Relaxed structures: Fm-3m PbF2(110) on Amm2 BaTiO3(010)

1 cell of PbF2(110) on 1 of BaTiO3(010), with [1-10] along [100]; the film is strained by −3.6% and −4.7% in the plane and +4.6% along its normal. The learned potential PET-MAD placed the film on the substrate, for up to three pairs of terminations. DFT then relaxed up to 6 Å on each side of the interface, with the rest of the substrate held and the rest of the film rigid, and the same atoms of each slab alone.

The interface (7 Ba, 18 F, 21 O, 9 Pb and 7 Ti atoms), relaxed in r2SCAN+rVV10:
62
Lattice="3.9716 0 0 0 5.6833 0 0 0 51.2" pbc="T T F"
O 1.984 1.417 6.596
Ba 0.003 0.006 7.656
Ti 1.995 2.628 7.839
O 3.967 3.015 7.753
O 1.982 4.432 9.14
O 1.986 1.513 9.259
O 3.968 0.065 10.589
Ba 0.003 2.854 10.639
Ti 1.992 5.599 10.585
O 1.986 1.513 12.049
O 1.986 4.354 12.002
Ba 0 0.007 13.443
Ti 1.986 2.783 13.443
O 0 2.919 13.443
O 1.986 1.513 14.837
O 1.986 4.354 14.883
O 0 0.078 16.277
Ba 0 2.849 16.277
Ti 1.986 5.625 16.277
O 1.986 1.513 17.717
O 1.986 4.354 17.671
Ba 0 0.007 19.111
Ti 1.986 2.783 19.111
O 0 2.919 19.111
O 1.993 1.524 20.503
O 1.994 4.361 20.563
Ba 3.955 2.86 21.921
O 0.039 0.078 21.965
Ti 1.925 5.629 21.966
O 1.998 1.499 23.373
O 2.009 4.376 23.358
Ti 1.935 2.79 24.697
O 0.027 2.939 24.763
Ba 3.968 0.009 24.947
F 2.007 4.338 26.104
O 2.031 1.702 26.167
Pb 3.814 2.587 27.441
F 3.961 0.324 27.744
F 2.043 2.075 29.084
Pb 1.946 5.314 29.245
F 3.935 4.317 30.109
F 1.927 0.535 31.357
Pb 3.905 2.295 31.512
F 1.929 3.466 31.826
F 3.908 0.921 33.642
F 3.908 3.649 33.642
Pb 1.922 5.128 33.641
F 1.922 0.807 35.821
Pb 3.908 2.286 35.821
F 1.922 3.763 35.822
F 3.908 0.921 38.001
F 3.908 3.649 38
Pb 1.922 5.128 38
F 1.923 0.817 40.154
Pb 3.906 2.286 40.157
F 1.922 3.752 40.15
F 3.906 0.976 42.477
F 3.908 3.596 42.473
Pb 1.92 5.126 42.452
F 1.922 0.863 44.405
F 1.922 3.699 44.396
Pb 3.904 2.283 44.481

The strained slab of Fm-3m PbF2(110) alone (18 F and 9 Pb atoms), relaxed in r2SCAN+rVV10:
27
Lattice="3.9716 0 0 0 5.6833 0 0 0 30.72" pbc="T T F"
Pb 3.912 2.337 6.724
F 1.927 0.921 6.81
F 1.926 3.753 6.813
F 3.912 1.032 8.71
F 3.913 3.645 8.712
Pb 1.927 5.181 8.743
F 1.925 0.871 11.041
Pb 3.911 2.338 11.033
F 1.927 3.806 11.04
F 3.912 0.975 13.181
F 3.912 3.702 13.181
Pb 1.927 5.181 13.18
F 1.927 0.86 15.36
Pb 3.912 2.34 15.36
F 1.927 3.816 15.361
F 3.912 0.975 17.54
F 3.912 3.702 17.54
Pb 1.927 5.181 17.539
F 1.928 0.87 19.693
Pb 3.91 2.339 19.696
F 1.927 3.805 19.689
F 3.91 1.029 22.016
F 3.913 3.649 22.012
Pb 1.925 5.179 21.991
F 1.926 0.916 23.944
F 1.927 3.752 23.935
Pb 3.908 2.337 24.02
